Relaxed surfaces of CaSr2Pt3Os9Sb36 (P-3)

Miller indices refer to the conventional cell with roughly a = 13.3 Å, c = 8.2 Å. A slab's termination, or an adsorbate's site, needn't be the most stable one. Unless it was free, the lattice is the bulk crystal's, which may come from another functional.

A (02-21) slab (3 Ca, 27 Os, 9 Pt, 108 Sb and 6 Sr atoms), relaxed in r2SCAN with the first 51 atoms held:
153
Lattice="13.2622 0 0 -6.6311 19.945 0 0 0 28.0838" pbc="T T F"
Sr 6.631 0.024 12.437
Sb 3.334 1.228 12.427
Sb 5.364 3.333 12.397
Sb 3.279 5.464 12.438
Ca 0 6.666 12.432
Sb 9.983 7.867 12.426
Sb -1.257 9.962 12.398
Sb -3.334 12.103 12.437
Sr 6.631 13.307 12.427
Sb 3.336 14.52 12.428
Sb 5.367 16.624 12.395
Sb 3.295 18.756 12.436
Sb 1.257 3.369 12.466
Sb 7.898 9.998 12.468
Sb 1.264 16.652 12.469
Sb 12.221 1.073 13.938
Sb 8.943 2.29 13.877
Sb 11.019 4.43 13.906
Sb 7.676 5.676 13.895
Sb 5.588 7.722 13.942
Sb 2.297 8.925 13.871
Sb 4.375 11.064 13.911
Sb 1.04 12.325 13.909
Sb -4.322 15.581 13.875
Sb -2.252 17.715 13.913
Sb -5.586 18.97 13.889
Sb -1.036 14.367 13.957
Os 3.316 0.026 14.78
Os 9.947 0.026 14.78
Os -0.001 3.351 14.777
Pt 6.631 3.351 14.781
Os 3.312 6.675 14.78
Os 9.949 6.676 14.778
Pt 0 9.998 14.78
Os 6.631 9.998 14.78
Os -3.312 13.322 14.78
Os 3.313 13.32 14.781
Os 0.001 16.645 14.783
Pt 6.631 16.645 14.779
Sb 2.252 2.281 15.647
Sb 1.036 5.63 15.602
Sb 8.887 8.932 15.648
Sb 7.674 12.274 15.617
Sb 1.041 18.923 15.622
Sb 5.586 1.027 15.671
Sb 4.322 4.415 15.685
Sb -1.04 7.672 15.65
Sb -2.297 11.072 15.689
Sb 5.586 14.321 15.665
Sb 2.243 15.566 15.654
Sb 4.319 17.706 15.683
Sb 7.764 3.285 7.603
Sb -0.949 3.381 7.622
Sb 1.204 9.996 7.633
Sb 5.556 10.068 7.644
Sb -5.434 16.64 7.609
Sb -1.073 16.715 7.646
Sb 10.066 1.412 7.731
Sb 3.369 8.026 7.694
Sb 3.346 12.019 7.712
Sb -3.247 14.679 7.705
Sb -3.278 18.681 7.688
Sb 9.976 5.143 7.891
Sr 6.57 6.684 8.014
Sr -0.002 13.283 7.991
Ca -6.461 19.723 8.22
Sb 2.259 2.244 8.947
Sb 8.911 8.937 9.007
Sb 2.284 15.578 8.985
Sb 7.607 12.364 9.245
Sb 0.98 19.019 9.256
Sb 4.265 4.318 9.382
Sb 0.965 5.727 9.367
Sb -2.345 10.977 9.393
Sb 4.28 17.624 9.382
Sb 5.624 0.989 9.458
Sb -0.999 7.645 9.494
Sb 5.634 14.3 9.454
Os 3.305 0.014 10.049
Os 10.001 0.039 9.974
Os 6.595 3.351 10.013
Os 3.363 6.663 9.984
Os 9.93 6.654 10.018
Os -0.024 9.998 10.031
Os -3.273 13.317 9.992
Os 3.321 13.322 10.05
Os 6.608 16.652 10.017
Pt 0.019 3.332 10.127
Pt 6.636 9.995 10.129
Pt 0.011 16.649 10.125
Sb 8.882 2.287 10.891
Sb 7.668 5.614 10.934
Sb 2.258 8.929 10.886
Sb 4.31 11.042 10.934
Sb 1.057 12.262 10.938
Sb -4.368 15.58 10.878
Sb -2.315 17.687 10.933
Sb 12.235 1.016 10.964
Sb 10.958 4.378 10.961
Sb 5.577 7.685 10.991
Sb -1.043 14.329 10.982
Sb -5.552 18.879 10.982
Sr 13.23 0.042 17.027
Sb 11.953 3.362 17.035
Sr 6.601 6.699 17.031
Sb 5.315 10.016 17.034
Ca -0.111 13.337 17.021
Sb -1.308 16.652 17.034
Sb 9.94 1.243 17.096
Sb 7.897 3.361 17.138
Sb 9.933 5.471 17.1
Sb 3.307 7.893 17.094
Sb 1.267 10.02 17.127
Sb 3.286 12.126 17.098
Sb -3.32 14.542 17.089
Sb -5.364 16.659 17.134
Sb -3.328 18.768 17.102
Sb 1.05 5.688 18.639
Sb 7.68 12.336 18.641
Sb 1.054 18.993 18.646
Sb 5.622 1.074 18.699
Sb 2.322 2.305 18.697
Sb 4.372 4.417 18.732
Sb -1.01 7.716 18.691
Sb 8.951 8.952 18.698
Sb -2.26 11.064 18.719
Sb 5.626 14.369 18.693
Sb 2.321 15.603 18.682
Sb 4.373 17.713 18.731
Pt -0.069 3.338 19.315
Pt 6.56 9.986 19.315
Pt -0.063 16.647 19.31
Os 9.987 0.136 19.374
Os 6.726 3.39 19.376
Os 9.952 6.587 19.371
Os 3.35 6.783 19.371
Os 0.089 10.034 19.359
Os 3.326 13.242 19.367
Os -3.279 13.428 19.36
Os 6.728 16.685 19.373
Os -3.309 19.883 19.375
Sb 1.014 12.344 20.048
Sb 7.651 5.688 20.123
Sb -0.98 14.327 20.115
Sb -5.608 18.982 20.121
Sb 12.273 1.033 20.183
Sb 5.636 7.681 20.183
Sb 8.862 2.267 20.269
Sb 11 4.445 20.306
Sb 2.224 8.917 20.261
Sb 4.365 11.095 20.301
Sb -4.399 15.559 20.265
Sb -2.259 17.741 20.308

A (02-21) slab (3 Ca, 27 Os, 9 Pt, 108 Sb and 6 Sr atoms), relaxed in r2SCAN with the first 66 atoms held:
153
Lattice="13.2622 0 0 -6.6311 19.945 0 0 0 29.4955" pbc="T T F"
Sr 6.631 0.024 12.406
Sb 3.334 1.228 12.396
Sb 5.364 3.333 12.365
Sb 1.257 3.369 12.435
Sb 3.279 5.464 12.407
Ca 0 6.666 12.401
Sb 9.983 7.867 12.395
Sb -1.257 9.962 12.367
Sb 7.898 9.998 12.436
Sb -3.334 12.103 12.406
Sr 6.631 13.307 12.396
Sb 3.336 14.52 12.397
Sb 5.367 16.624 12.364
Sb 1.264 16.652 12.438
Sb 3.295 18.756 12.405
Sb 8.943 2.29 13.845
Sb 2.297 8.925 13.839
Sb -4.322 15.581 13.843
Sb 12.221 1.073 13.906
Sb 11.019 4.43 13.874
Sb 7.676 5.676 13.863
Sb 5.588 7.722 13.911
Sb 4.375 11.064 13.88
Sb 1.04 12.325 13.878
Sb -1.036 14.367 13.926
Sb -2.252 17.715 13.882
Sb -5.586 18.97 13.857
Os 3.316 0.026 14.748
Os 9.947 0.026 14.748
Os -0.001 3.351 14.745
Pt 6.631 3.351 14.749
Os 3.312 6.675 14.748
Os 9.949 6.676 14.747
Pt 0 9.998 14.748
Os 6.631 9.998 14.748
Os -3.312 13.322 14.748
Pt 6.631 16.645 14.747
Os 3.313 13.32 14.75
Os 0.001 16.645 14.751
Sb 5.586 1.027 15.639
Sb 2.252 2.281 15.615
Sb 1.036 5.63 15.571
Sb -1.04 7.672 15.619
Sb 8.887 8.932 15.617
Sb 7.674 12.274 15.586
Sb 5.586 14.321 15.633
Sb 2.243 15.566 15.622
Sb 1.041 18.923 15.59
Sb 4.322 4.415 15.653
Sb -2.297 11.072 15.657
Sb 4.319 17.706 15.651
Sr 0 0.027 17.091
Sb 9.967 1.241 17.092
Sb 11.998 3.344 17.059
Sb 7.895 3.373 17.133
Sb 9.926 5.476 17.1
Sr 6.631 6.69 17.101
Sb 3.334 7.894 17.091
Sb 1.257 10.034 17.13
Sb 5.364 9.998 17.06
Sb 3.279 12.13 17.102
Ca 0 13.331 17.096
Sb -3.279 14.532 17.09
Sb -1.257 16.628 17.062
Sb -5.364 16.664 17.131
Sb -3.334 18.768 17.101
Sb -5.444 16.654 7.607
Sb 1.355 9.961 7.725
Sb 3.258 11.916 7.739
Sb -3.076 15.033 7.885
Sb -2.992 18.222 7.901
Sr -0.002 13.213 8.023
Ca -6.524 19.743 8.227
Sb 10.986 2.136 8.357
Sb 8.733 4.523 8.431
Sb 2.234 15.62 9.031
Sb 2.287 2.275 9.142
Sb 8.768 8.853 9.155
Sb 7.574 12.358 9.22
Sb 1.033 19.051 9.245
Sb 5.669 1.083 9.328
Sb 4.381 4.452 9.27
Sb 0.905 5.662 9.324
Sb -2.422 10.98 9.333
Sb 4.273 17.675 9.284
Sb -1.122 7.615 9.404
Sb 5.588 14.312 9.411
Os 3.317 0.027 9.953
Os 10.033 0.066 10.011
Os 6.655 3.416 10.028
Os 9.824 6.609 10.044
Os -0.119 9.99 9.987
Os -3.318 13.351 9.966
Os 3.264 13.357 10.008
Os 6.582 16.644 10.008
Pt -0.074 3.23 10.066
Os 3.2 6.566 10.141
Pt 6.644 10.048 10.176
Pt 0.067 16.702 10.151
Sb 5.465 7.729 10.839
Sb 2.2 8.918 10.794
Sb 4.267 11.038 10.846
Sb 8.885 2.284 10.906
Sb 10.927 4.377 10.914
Sb 1.029 12.241 10.919
Sb -1.046 14.351 10.941
Sb -4.413 15.583 10.901
Sb -2.292 17.669 10.899
Sb -5.518 18.842 10.934
Sb 12.283 0.946 11.019
Sb 7.513 5.742 10.959
Sb 5.728 0.948 18.548
Sb 0.988 5.742 18.481
Sb 5.806 14.228 18.482
Sb 2.337 2.299 18.585
Sb 4.378 4.403 18.581
Sb -1.092 7.795 18.572
Sb 8.96 8.935 18.648
Sb 2.362 15.621 18.63
Sb -2.21 11.069 18.681
Sb 7.803 12.225 18.67
Sb 4.41 17.726 18.682
Sb 1.16 18.931 18.653
Os 10.063 0.126 19.348
Pt 6.583 9.896 19.326
Pt 0 16.629 19.322
Pt 0.079 3.437 19.431
Os -3.2 13.405 19.351
Os 3.415 0.049 19.469
Os 6.594 3.278 19.464
Os 3.254 6.631 19.477
Os 9.962 6.606 19.534
Os 0.099 10.005 19.497
Os 3.514 13.373 19.496
Os 6.66 16.545 19.501
Sb 1.156 12.367 20.091
Sb -0.893 14.296 20.141
Sb 12.347 1.009 20.236
Sb 7.61 5.591 20.156
Sb 2.392 8.995 20.185
Sb -5.56 18.943 20.198
Sb 8.87 2.227 20.252
Sb 10.949 4.338 20.306
Sb 5.612 7.594 20.257
Sb -4.291 15.576 20.255
Sb -2.21 17.745 20.297
Sb 4.468 11.073 20.389
Sb 4.821 15.218 21.006
Sb 4.51 2.174 21.067
Sb 2.323 4.52 21.123
Sr -0.102 6.893 21.458
Sb 9.847 8.229 21.683
Sb -1.451 10.156 21.705

A (02-21) slab (3 Ca, 27 Os, 9 Pt, 108 Sb and 6 Sr atoms), relaxed in r2SCAN with the first 66 atoms held:
153
Lattice="13.2622 0 0 -6.6311 19.945 0 0 0 29.4955" pbc="T T F"
Sr 6.631 0.024 12.406
Sb 3.334 1.228 12.396
Sb 5.364 3.333 12.365
Sb 1.257 3.369 12.435
Sb 3.279 5.464 12.407
Ca 0 6.666 12.401
Sb 9.983 7.867 12.395
Sb -1.257 9.962 12.367
Sb 7.898 9.998 12.436
Sb -3.334 12.103 12.406
Sr 6.631 13.307 12.396
Sb 3.336 14.52 12.397
Sb 5.367 16.624 12.364
Sb 1.264 16.652 12.438
Sb 3.295 18.756 12.405
Sb 8.943 2.29 13.845
Sb 2.297 8.925 13.839
Sb -4.322 15.581 13.843
Sb 12.221 1.073 13.906
Sb 11.019 4.43 13.874
Sb 7.676 5.676 13.863
Sb 5.588 7.722 13.911
Sb 4.375 11.064 13.88
Sb 1.04 12.325 13.878
Sb -1.036 14.367 13.926
Sb -2.252 17.715 13.882
Sb -5.586 18.97 13.857
Os 3.316 0.026 14.748
Os 9.947 0.026 14.748
Os -0.001 3.351 14.745
Pt 6.631 3.351 14.749
Os 3.312 6.675 14.748
Os 9.949 6.676 14.747
Pt 0 9.998 14.748
Os 6.631 9.998 14.748
Os -3.312 13.322 14.748
Pt 6.631 16.645 14.747
Os 3.313 13.32 14.75
Os 0.001 16.645 14.751
Sb 5.586 1.027 15.639
Sb 2.252 2.281 15.615
Sb 1.036 5.63 15.571
Sb -1.04 7.672 15.619
Sb 8.887 8.932 15.617
Sb 7.674 12.274 15.586
Sb 5.586 14.321 15.633
Sb 2.243 15.566 15.622
Sb 1.041 18.923 15.59
Sb 4.322 4.415 15.653
Sb -2.297 11.072 15.657
Sb 4.319 17.706 15.651
Sr 0 0.027 17.091
Sb 9.967 1.241 17.092
Sb 11.998 3.344 17.059
Sb 7.895 3.373 17.133
Sb 9.926 5.476 17.1
Sr 6.631 6.69 17.101
Sb 3.334 7.894 17.091
Sb 1.257 10.034 17.13
Sb 5.364 9.998 17.06
Sb 3.279 12.13 17.102
Ca 0 13.331 17.096
Sb -3.279 14.532 17.09
Sb -1.257 16.628 17.062
Sb -5.364 16.664 17.131
Sb -3.334 18.768 17.101
Sb -5.457 16.653 7.599
Sb 1.348 9.956 7.725
Sb 3.25 11.91 7.739
Sb -3.069 15.06 7.894
Sb -3.016 18.24 7.885
Sr -0.009 13.216 8.023
Ca -6.437 19.788 8.217
Sb 11.001 2.127 8.362
Sb 8.727 4.521 8.441
Sb 2.236 15.622 9.037
Sb 2.301 2.29 9.137
Sb 8.773 8.853 9.15
Sb 7.58 12.354 9.219
Sb 1.038 19.047 9.243
Sb 5.666 1.083 9.338
Sb 4.368 4.44 9.264
Sb 0.901 5.66 9.331
Sb -2.42 10.982 9.329
Sb 4.285 17.683 9.283
Sb -1.12 7.613 9.408
Sb 5.587 14.312 9.412
Os 3.326 0.02 9.962
Os 10.029 0.064 10.012
Os 6.659 3.412 10.03
Os 9.819 6.61 10.04
Os -0.118 9.989 9.988
Os -3.32 13.348 9.967
Os 3.265 13.357 10.003
Os 6.58 16.642 10.007
Pt -0.075 3.231 10.067
Os 3.2 6.571 10.143
Pt 6.646 10.05 10.176
Pt 0.071 16.701 10.152
Sb 5.465 7.729 10.835
Sb 2.199 8.917 10.799
Sb 4.267 11.037 10.848
Sb 8.886 2.284 10.909
Sb 10.927 4.378 10.913
Sb 1.028 12.241 10.918
Sb -1.048 14.352 10.943
Sb -4.411 15.584 10.898
Sb -2.289 17.668 10.897
Sb -5.514 18.84 10.933
Sb 12.287 0.942 11.017
Sb 7.509 5.741 10.961
Sb 5.727 0.945 18.549
Sb 0.987 5.742 18.482
Sb 5.804 14.229 18.484
Sb 2.336 2.298 18.586
Sb 4.379 4.401 18.58
Sb -1.092 7.794 18.573
Sb 8.958 8.937 18.648
Sb 2.361 15.621 18.635
Sb -2.21 11.067 18.679
Sb 7.8 12.227 18.675
Sb 4.408 17.724 18.684
Sb 1.16 18.929 18.659
Os 10.061 0.125 19.348
Pt 6.582 9.897 19.327
Os -3.201 13.402 19.35
Pt -0.002 16.626 19.323
Pt 0.078 3.436 19.43
Os 3.409 0.048 19.464
Os 6.593 3.275 19.466
Os 3.257 6.631 19.478
Os 9.959 6.609 19.53
Os 0.099 10.006 19.499
Os 3.513 13.371 19.495
Os 6.66 16.547 19.499
Sb 1.157 12.365 20.092
Sb -0.896 14.294 20.146
Sb 12.343 1.011 20.239
Sb 8.878 2.235 20.243
Sb 7.613 5.59 20.156
Sb 2.391 8.993 20.187
Sb -4.285 15.583 20.24
Sb -5.562 18.94 20.197
Sb 10.952 4.342 20.323
Sb 5.612 7.594 20.256
Sb -2.208 17.743 20.303
Sb 4.467 11.073 20.391
Sb 4.814 15.224 21.009
Sb 4.51 2.174 21.062
Sb 2.322 4.521 21.12
Sr -0.115 6.886 21.462
Sb 9.84 8.231 21.68
Sb -1.453 10.155 21.705

A (10-11) slab (2 Ca, 18 Os, 6 Pt, 72 Sb and 4 Sr atoms), relaxed in r2SCAN with the first 36 atoms held:
102
Lattice="13.2622 0 0 6.6311 14.085 0 0 0 27.6672" pbc="T T F"
Sb 7.895 -0.001 12.221
Sb 11.998 0.074 12.249
Pt 6.631 2.383 12.234
Os 13.261 2.387 12.234
Sb 14.519 4.697 12.208
Sb 5.364 4.767 12.244
Os 6.631 7.079 12.235
Pt 13.262 7.079 12.235
Sb 7.898 9.391 12.227
Pt 6.631 11.775 12.236
Os 13.263 11.771 12.237
Sb 12.006 9.461 12.263
Sb 2.252 1.521 13.307
Sb 8.943 3.291 13.292
Sb 8.887 6.214 13.305
Sb 15.559 7.992 13.305
Sb 15.505 10.904 13.319
Sb 8.94 12.683 13.297
Sb 3.334 4.744 14.348
Sb 9.967 0.048 14.353
Sb 9.983 9.44 14.358
Sb 12.221 3.234 14.509
Sb 5.588 7.925 14.508
Sb 12.226 12.605 14.512
Sb 5.586 1.502 14.562
Sb 12.222 6.217 14.565
Sb 5.586 10.898 14.564
Sr 13.262 0.054 15.567
Os 3.316 2.396 15.559
Os 9.947 2.396 15.559
Sr 6.631 4.738 15.552
Os 9.949 7.093 15.557
Os 16.575 7.091 15.559
Ca 13.262 9.439 15.559
Os 9.95 11.786 15.56
Os 16.576 11.784 15.561
Sb 3.275 0.025 7.837
Sb 12.209 1.533 7.76
Sb 5.571 3.248 7.783
Sb 9.942 4.724 7.84
Sb 5.573 6.212 7.767
Sb 12.21 7.925 7.775
Sb 16.539 9.421 7.84
Sb 12.197 10.901 7.774
Sb 18.829 12.64 7.79
Sr 6.634 0.013 9.019
Os 3.414 2.273 8.975
Os 10.047 2.475 8.984
Os 10.059 6.966 8.984
Os 3.406 7.168 8.978
Sr 6.634 9.425 9.027
Os 16.674 11.663 8.982
Os 10.03 11.861 8.983
Ca 13.129 4.685 9.265
Sb 1.003 1.545 9.914
Sb 7.652 3.27 9.877
Sb 7.64 6.226 9.919
Sb 14.276 7.943 9.872
Sb 14.264 10.909 9.924
Sb 7.647 12.667 9.886
Sb 9.94 0.026 10.012
Sb 3.269 4.72 9.994
Sb 9.941 9.414 10.014
Sb 4.322 1.477 11.196
Sb 10.996 3.227 11.203
Sb 10.95 6.175 11.21
Sb 4.376 7.934 11.188
Sb 17.58 10.865 11.205
Sb 11.009 12.629 11.189
Sb 14.36 3.347 16.509
Sb 7.728 8.038 16.505
Sb 14.355 12.726 16.503
Sb 7.697 1.557 16.594
Sb 14.324 6.264 16.585
Sb 7.699 10.949 16.592
Sb 3.255 0.047 16.847
Sb 9.884 4.743 16.843
Sb 16.501 9.437 16.832
Sb 10.876 1.46 17.866
Sb 4.312 3.25 17.891
Sb 4.242 6.155 17.864
Sb 10.94 7.948 17.884
Sb 10.88 10.846 17.858
Sb 17.571 12.638 17.892
Pt 13.222 2.399 18.614
Pt 6.585 7.097 18.609
Pt 13.216 11.798 18.61
Os 13.263 7.022 18.748
Sb 14.255 9.391 18.706
Sb 5.434 0.068 18.847
Os 6.642 2.332 18.759
Sb 7.653 4.696 18.771
Sb 12.066 4.755 18.838
Sb 5.432 9.454 18.84
Os 6.64 11.718 18.757
Sb 7.656 14.082 18.777
Sb 2.164 3.203 19.887
Sb 8.791 7.89 19.882
Sb 15.422 12.585 19.886
Sb 8.787 1.394 19.966
Sb 15.409 6.1 19.96
Sb 8.785 10.784 19.962

A (01-11) slab (2 Ca, 18 Os, 6 Pt, 72 Sb and 4 Sr atoms), relaxed in r2SCAN with the first 45 atoms held:
102
Lattice="13.2622 0 0 -6.6311 14.085 0 0 0 29.8697" pbc="T T F"
Sb 1.041 10.494 11.932
Sb 11.019 2.121 12.132
Sb 7.676 3.299 12.537
Os -0.001 0.813 12.593
Pt 6.631 0.812 12.597
Sb -1.257 7.839 12.554
Sb 7.898 7.85 12.632
Sb -1.045 12.409 12.661
Sb -4.379 13.599 13.057
Sb 5.588 5.212 13.264
Sb -3.334 9.844 13.305
Sb 2.297 6.37 13.597
Os 3.312 3.946 13.704
Os 9.949 3.947 13.703
Sr 6.631 10.982 13.697
Sb 4.322 1.514 13.804
Sb 1.036 2.686 14.131
Sb 3.336 12.126 14.102
Sb 4.375 8.374 14.348
Sb 11.998 0.035 14.772
Pt 0 7.079 14.812
Os 6.631 7.079 14.812
Sb 1.04 9.563 14.767
Sb 7.895 0.038 14.852
Sb -1.04 4.595 14.857
Sb 8.887 5.784 15.275
Sb 9.926 2.032 15.521
Sb -1.036 11.472 15.492
Sb -4.322 12.644 15.82
Sr 6.631 3.176 15.927
Os -3.312 10.212 15.92
Os 3.313 10.211 15.921
Sb -2.297 7.788 16.027
Sb 3.334 4.314 16.319
Sb 7.674 8.946 16.36
Sb 4.379 0.559 16.567
Sb 1.045 1.749 16.962
Sb 5.364 6.308 16.992
Os 0.001 13.345 17.03
Pt 6.631 13.346 17.027
Sb 1.257 6.319 17.069
Sb 5.586 10.859 17.087
Sb 2.243 12.037 17.492
Sb -1.041 3.664 17.691
Sb 3.279 8.304 17.741
Sb 4.766 4.043 7.853
Sb 1.075 4.781 8.146
Os 6.592 2.421 8.379
Sb 8.797 1.131 8.64
Sb -0.901 6.597 9.049
Sb 8.885 7.834 9.18
Sb 10.982 3.078 9.286
Os 3.268 5.37 9.368
Os 10.023 5.516 9.404
Sr -0.07 12.572 9.537
Sb -3.389 13.677 9.536
Sb 7.711 4.285 9.726
Sb -2.294 9.826 9.958
Sb 1.172 1.612 10.355
Sb 5.301 1.558 10.365
Sb 5.583 6.177 10.408
Sb 7.596 11.074 10.436
Os -0.079 8.614 10.458
Pt 6.695 8.606 10.477
Sb 2.259 7.404 10.686
Sb 3.272 3.519 11.117
Sb 5.604 12.916 11.162
Sb 8.964 0.128 11.392
Os -3.309 11.775 11.408
Sb 4.313 9.352 11.456
Ca 0.262 4.748 11.557
Os 3.305 11.789 11.583
Sb 10 5.848 11.914
Sb 8.924 4.825 18.05
Os 3.296 2.365 18.209
Os 9.97 2.359 18.219
Ca -0.026 9.757 18.197
Sb 7.642 1.228 18.421
Sb 4.342 13.953 18.431
Sb -3.33 10.559 18.555
Sb -2.198 6.736 18.745
Sb 5.675 2.993 19.224
Pt 6.603 5.519 19.197
Sb 7.628 7.983 19.195
Sb -1.353 12.651 19.179
Os 0.047 5.456 19.322
Sb -5.405 12.568 19.292
Sb 2.41 4.407 19.576
Sb 5.566 9.899 19.88
Sb 3.253 0.485 20.092
Sr -0.023 1.764 20.124
Os -3.276 8.479 20.203
Os 3.271 8.676 20.218
Sb 2.347 11.137 20.32
Sb 4.353 6.281 20.581
Sb 0.969 7.567 20.602
Sb 9.888 3.152 20.694
Pt -0.06 11.518 21.051
Sb 7.567 4.671 21.546
Sb -1.165 9.266 21.481
Sb -1.127 4.759 21.612
Sb 9.822 6.559 21.935

A (01-11) slab (2 Ca, 18 Os, 6 Pt, 72 Sb and 4 Sr atoms), relaxed in r2SCAN with the first 45 atoms held:
102
Lattice="13.2622 0 0 -6.6311 14.085 0 0 0 29.8697" pbc="T T F"
Sb 1.041 10.494 11.932
Sb 11.019 2.121 12.132
Sb 7.676 3.299 12.537
Os -0.001 0.813 12.593
Pt 6.631 0.812 12.597
Sb -1.257 7.839 12.554
Sb 7.898 7.85 12.632
Sb -1.045 12.409 12.661
Sb -4.379 13.599 13.057
Sb 5.588 5.212 13.264
Sb -3.334 9.844 13.305
Sb 2.297 6.37 13.597
Os 3.312 3.946 13.704
Os 9.949 3.947 13.703
Sr 6.631 10.982 13.697
Sb 4.322 1.514 13.804
Sb 1.036 2.686 14.131
Sb 3.336 12.126 14.102
Sb 4.375 8.374 14.348
Sb 11.998 0.035 14.772
Pt 0 7.079 14.812
Os 6.631 7.079 14.812
Sb 1.04 9.563 14.767
Sb 7.895 0.038 14.852
Sb -1.04 4.595 14.857
Sb 8.887 5.784 15.275
Sb 9.926 2.032 15.521
Sb -1.036 11.472 15.492
Sb -4.322 12.644 15.82
Sr 6.631 3.176 15.927
Os -3.312 10.212 15.92
Os 3.313 10.211 15.921
Sb -2.297 7.788 16.027
Sb 3.334 4.314 16.319
Sb 7.674 8.946 16.36
Sb 4.379 0.559 16.567
Sb 1.045 1.749 16.962
Sb 5.364 6.308 16.992
Os 0.001 13.345 17.03
Pt 6.631 13.346 17.027
Sb 1.257 6.319 17.069
Sb 5.586 10.859 17.087
Sb 2.243 12.037 17.492
Sb -1.041 3.664 17.691
Sb 3.279 8.304 17.741
Sb 4.753 4.037 7.85
Sb 1.025 4.668 8.251
Os 6.591 2.424 8.375
Sb 8.801 1.142 8.649
Sb -0.913 6.578 9.055
Sb 8.885 7.848 9.188
Sb 10.977 3.099 9.279
Os 3.262 5.358 9.373
Os 9.999 5.524 9.402
Sr -0.064 12.561 9.531
Sb -3.379 13.676 9.538
Sb 7.697 4.29 9.726
Sb -2.288 9.833 9.953
Sb 1.19 1.611 10.357
Sb 5.307 1.559 10.365
Sb 5.574 6.178 10.411
Sb 7.599 11.073 10.437
Os -0.08 8.605 10.456
Pt 6.693 8.609 10.48
Sb 2.254 7.401 10.688
Sb 3.274 3.511 11.123
Sb 5.6 12.917 11.16
Sb 8.965 0.127 11.393
Os -3.308 11.774 11.412
Sb 4.309 9.35 11.457
Ca 0.236 4.76 11.603
Os 3.304 11.789 11.584
Sb 9.991 5.852 11.913
Sb 8.93 4.821 18.054
Os 3.294 2.368 18.212
Os 9.969 2.358 18.215
Ca -0.038 9.775 18.223
Sb 7.643 1.226 18.42
Sb 4.338 13.952 18.425
Sb -3.329 10.561 18.555
Sb -2.193 6.739 18.745
Sb 5.677 2.994 19.228
Pt 6.609 5.521 19.198
Sb 7.64 7.985 19.198
Sb -1.359 12.661 19.185
Os 0.053 5.459 19.317
Sb -5.417 12.559 19.295
Sb 2.403 4.397 19.582
Sb 5.571 9.902 19.878
Sb 3.247 0.482 20.088
Sr -0.035 1.764 20.128
Os -3.267 8.484 20.205
Os 3.282 8.673 20.221
Sb 2.356 11.136 20.331
Sb 4.359 6.29 20.564
Sb 0.973 7.567 20.605
Sb 9.892 3.119 20.71
Pt -0.058 11.515 21.043
Sb 7.579 4.665 21.544
Sb -1.16 9.268 21.499
Sb -1.136 4.761 21.604
Sb 9.82 6.565 21.935

A (11-20) slab (2 Ca, 18 Os, 6 Pt, 72 Sb and 4 Sr atoms), relaxed in r2SCAN with the first 39 atoms held:
102
Lattice="8.153 0 0 0 22.9709 0 0 0 27.6861" pbc="T T F"
Os 4.077 0 12.088
Pt 1.357 3.828 12.088
Sr 5.426 3.828 12.088
Os 6.794 7.66 12.089
Ca 0 11.485 12.088
Pt 4.077 11.485 12.088
Os 1.359 15.311 12.087
Sr 2.727 19.142 12.088
Pt 6.796 19.142 12.088
Sb 8.12 1.766 13.133
Sb 4.448 7.034 13.129
Sb 2.676 9.434 13.128
Sb 7.174 14.674 13.125
Sb 5.408 17.076 13.133
Sb 1.733 22.345 13.131
Sb 2.676 13.412 13.345
Sb 8.12 5.765 13.352
Sb 5.408 21.081 13.355
Sb 4.448 1.324 14.344
Sb 7.174 8.994 14.331
Sb 1.733 16.638 14.34
Sb 2.745 3.7 14.4
Sb 5.477 11.36 14.385
Sb 0.033 19.016 14.397
Os 6.794 1.912 15.406
Sb 6.42 4.526 15.383
Os 4.077 5.743 15.404
Sb 1.733 6.959 15.425
Os 1.359 9.574 15.402
Sb 0.979 12.182 15.367
Os 6.794 13.399 15.4
Sb 4.448 14.613 15.423
Os 4.077 17.228 15.404
Sb 3.705 19.844 15.385
Os 1.359 21.057 15.407
Sb 7.174 22.274 15.44
Sb 2.676 0.125 16.423
Sb 5.408 7.785 16.407
Sb 8.12 15.44 16.41
Sb 1.811 5.233 7.701
Sb 0.135 7.601 7.726
Sb 4.549 12.87 7.702
Sb 2.863 15.23 7.724
Sb 7.247 20.534 7.699
Sb 5.567 22.896 7.717
Sb 0.913 0.646 8.809
Sb 3.633 8.307 8.816
Sb 6.351 15.961 8.814
Os 6.808 1.892 8.936
Sb 4.646 3.271 8.909
Os 4.064 5.762 8.949
Os 4.092 17.203 8.939
Sb 1.931 18.581 8.911
Os 1.347 21.071 8.946
Os 1.383 9.555 8.954
Sb 7.379 10.935 8.98
Os 6.789 13.42 8.961
Sb 0.035 3.995 9.697
Sb 2.759 11.658 9.706
Sb 5.472 19.306 9.698
Sb 6.494 6.375 9.768
Sb 1.064 14.024 9.775
Sb 3.775 21.686 9.767
Sb 2.777 1.912 10.743
Sb 0.064 17.227 10.746
Sb 5.507 9.578 10.762
Sb 6.403 0.598 11.069
Sb 2.708 5.891 11.073
Sb 0.965 8.266 11.083
Sb 5.436 13.54 11.082
Sb 3.689 15.911 11.074
Sb 8.148 21.202 11.07
Sb 0.986 2.517 16.434
Sb 3.708 10.16 16.444
Sb 6.421 17.817 16.452
Sb 0.062 5.709 17.578
Sb 2.778 13.367 17.57
Sb 5.526 21.046 17.601
Sb 5.514 2.098 17.729
Sb 3.744 4.472 17.741
Sb 0.077 9.77 17.716
Sb 6.467 12.139 17.736
Sb 2.784 17.434 17.715
Sb 1.016 19.81 17.749
Ca 0.039 0.124 18.359
Pt 4.034 0.024 18.62
Sr 2.708 7.698 18.589
Pt 6.76 7.684 18.617
Pt 1.326 15.34 18.616
Sr 5.406 15.359 18.591
Os 1.327 3.623 18.695
Os 4.057 11.297 18.695
Os 6.767 18.947 18.705
Sb 2.753 1.919 19.869
Sb 7.146 3.326 19.869
Sb 5.426 5.743 19.873
Sb 5.528 9.622 19.859
Sb 1.718 10.993 19.863
Sb 8.146 13.401 19.874
Sb 0.083 17.265 19.865
Sb 4.419 18.66 19.858
Sb 2.673 21.075 19.88
